Relaxed surfaces of Mn3Zn11 (Cmmm)

Miller indices refer to the conventional cell with roughly a = 26.9 Å, b = 3.9 Å, c = 3.9 Å. A slab's termination, or an adsorbate's site, needn't be the most stable one. Unless it was free, the lattice is the bulk crystal's, which may come from another functional.

A (100) slab (6 Mn and 22 Zn atoms), relaxed in r2SCAN:
28
Lattice="3.817 0 0 0 7.6027 0 0 0 25.7916" pbc="T T F"
Zn 1.909 1.901 7.149
Zn 1.909 5.702 7.149
Zn 0 0 7.158
Zn 0 3.801 7.158
Mn 1.909 0 9.06
Zn 0 1.901 9.096
Mn 1.909 3.801 9.06
Zn 0 5.702 9.096
Zn 0 0 10.993
Zn 1.909 1.901 10.991
Zn 0 3.801 10.993
Zn 1.909 5.702 10.991
Mn 1.909 0 12.896
Zn 0 1.901 12.896
Mn 1.909 3.801 12.896
Zn 0 5.702 12.896
Zn 0 0 14.799
Zn 1.909 1.901 14.801
Zn 0 3.801 14.799
Zn 1.909 5.702 14.801
Mn 1.909 0 16.732
Zn 0 1.901 16.696
Mn 1.909 3.801 16.732
Zn 0 5.702 16.696
Zn 0 0 18.634
Zn 1.909 1.901 18.642
Zn 0 3.801 18.634
Zn 1.909 5.702 18.642

A (001) slab (12 Mn and 44 Zn atoms, net moment 0.5 μB), relaxed in r2SCAN with the first 28 atoms held:
56
Lattice="3.817 0 0 -1.9085 13.3793 0 0 0 27.5848" pbc="T T F"
Zn 1.909 0 10.941
Zn 0 1.912 10.941
Zn 1.909 3.838 10.941
Zn 0 5.71 10.941
Zn 1.909 7.669 10.941
Zn 0 9.542 10.941
Zn 1.909 11.467 10.941
Mn 0 0 12.842
Zn 1.909 1.894 12.842
Mn 0 3.803 12.842
Zn 1.909 5.756 12.842
Zn 0 7.623 12.842
Mn 1.909 9.576 12.842
Zn 0 11.485 12.842
Zn 1.909 0 14.743
Zn 0 1.912 14.743
Zn 1.909 3.838 14.743
Zn 0 5.71 14.743
Zn 1.909 7.669 14.743
Zn 0 9.542 14.743
Zn 1.909 11.467 14.743
Mn 0 0 16.643
Zn 1.909 1.894 16.643
Mn 0 3.803 16.643
Zn 1.909 5.756 16.643
Zn 0 7.623 16.643
Mn 1.909 9.576 16.643
Zn 0 11.485 16.643
Zn 1.909 0 7.124
Zn 0 1.92 7.116
Zn 0 5.755 7.124
Zn 1.909 7.624 7.124
Zn 1.909 11.46 7.116
Zn 1.909 3.839 7.155
Zn 0 9.54 7.155
Mn 0 0 9.026
Zn 1.909 1.89 9.046
Mn 0 3.792 9.023
Mn 1.909 9.587 9.023
Zn 0 11.489 9.046
Zn 1.909 5.735 9.054
Zn 0 7.644 9.054
Zn 1.909 0 18.543
Zn 0 5.721 18.541
Zn 1.909 7.658 18.541
Zn 0 1.931 18.56
Zn 1.909 3.852 18.553
Zn 0 9.527 18.553
Zn 1.909 11.448 18.56
Mn 0 0 20.474
Zn 1.909 1.893 20.487
Mn 0 3.863 20.536
Zn 1.909 5.795 20.486
Zn 0 7.585 20.486
Mn 1.909 9.517 20.536
Zn 0 11.487 20.487

A (110) slab (18 Mn and 66 Zn atoms), relaxed in r2SCAN with the first 30 atoms held:
84
Lattice="7.6027 0 0 0 13.5147 0 0 0 25.6164" pbc="T T F"
Zn 1.901 8.907 10.919
Zn 5.702 8.907 10.919
Zn 0 10.831 11.193
Zn 3.801 10.831 11.193
Zn 1.901 12.706 11.461
Zn 5.702 12.706 11.461
Zn 0 1.067 11.728
Zn 3.801 1.067 11.728
Zn 1.901 2.991 12.003
Zn 5.702 2.991 12.003
Zn 0 4.89 12.274
Zn 3.801 4.89 12.274
Zn 1.901 6.784 12.544
Zn 5.702 6.784 12.544
Mn 0 8.672 12.813
Mn 3.801 8.672 12.813
Zn 1.901 10.544 13.08
Zn 5.702 10.544 13.08
Mn 0 12.437 13.35
Mn 3.801 12.437 13.35
Zn 1.901 0.815 13.62
Zn 5.702 0.815 13.62
Mn 0 2.687 13.887
Mn 3.801 2.687 13.887
Zn 1.901 4.575 14.157
Zn 5.702 4.575 14.157
Zn 0 6.469 14.427
Zn 3.801 6.469 14.427
Zn 1.901 8.368 14.698
Zn 5.702 8.368 14.698
Zn 1.901 9.493 7.295
Zn 0.043 11.315 7.541
Zn 3.759 11.315 7.541
Zn 1.901 13.239 7.764
Zn 5.702 13.189 7.797
Zn 3.808 1.6 8.028
Zn 7.596 1.6 8.028
Zn 1.901 3.554 8.309
Zn 5.702 3.559 8.32
Zn 0.004 5.433 8.547
Zn 3.797 5.433 8.547
Zn 1.901 7.263 8.595
Zn 5.702 7.207 8.782
Mn 3.852 9.109 8.995
Mn 7.552 9.109 8.995
Zn 5.702 10.998 9.215
Zn 1.901 11.046 9.414
Mn 0.011 12.975 9.614
Mn 3.79 12.975 9.614
Zn 1.901 1.371 9.841
Zn 5.702 1.357 9.841
Mn 0.004 3.223 10.139
Mn 3.798 3.223 10.139
Zn 1.901 5.132 10.403
Zn 5.702 5.111 10.435
Zn 0.028 7.013 10.676
Zn 3.773 7.013 10.676
Zn 3.836 10.284 14.964
Zn 7.568 10.284 14.964
Zn 1.901 12.182 15.197
Zn 5.702 12.151 15.226
Zn 3.808 0.552 15.487
Zn 7.596 0.552 15.487
Zn 1.901 2.472 15.768
Zn 5.702 2.465 15.761
Zn 0.004 4.347 15.994
Zn 3.797 4.347 15.994
Zn 5.702 6.239 16.188
Zn 1.901 6.314 16.396
Mn 0.046 8.199 16.644
Mn 3.755 8.199 16.644
Zn 1.901 10.093 16.786
Zn 5.702 9.999 16.992
Mn 3.806 11.925 17.092
Mn 7.598 11.925 17.092
Zn 1.901 0.294 17.344
Zn 5.702 0.295 17.363
Mn 0.002 2.191 17.662
Mn 3.799 2.191 17.662
Zn 1.901 4.108 17.906
Zn 5.702 4.084 17.913
Zn 3.818 5.928 18.099
Zn 7.586 5.928 18.099
Zn 5.702 7.693 18.316
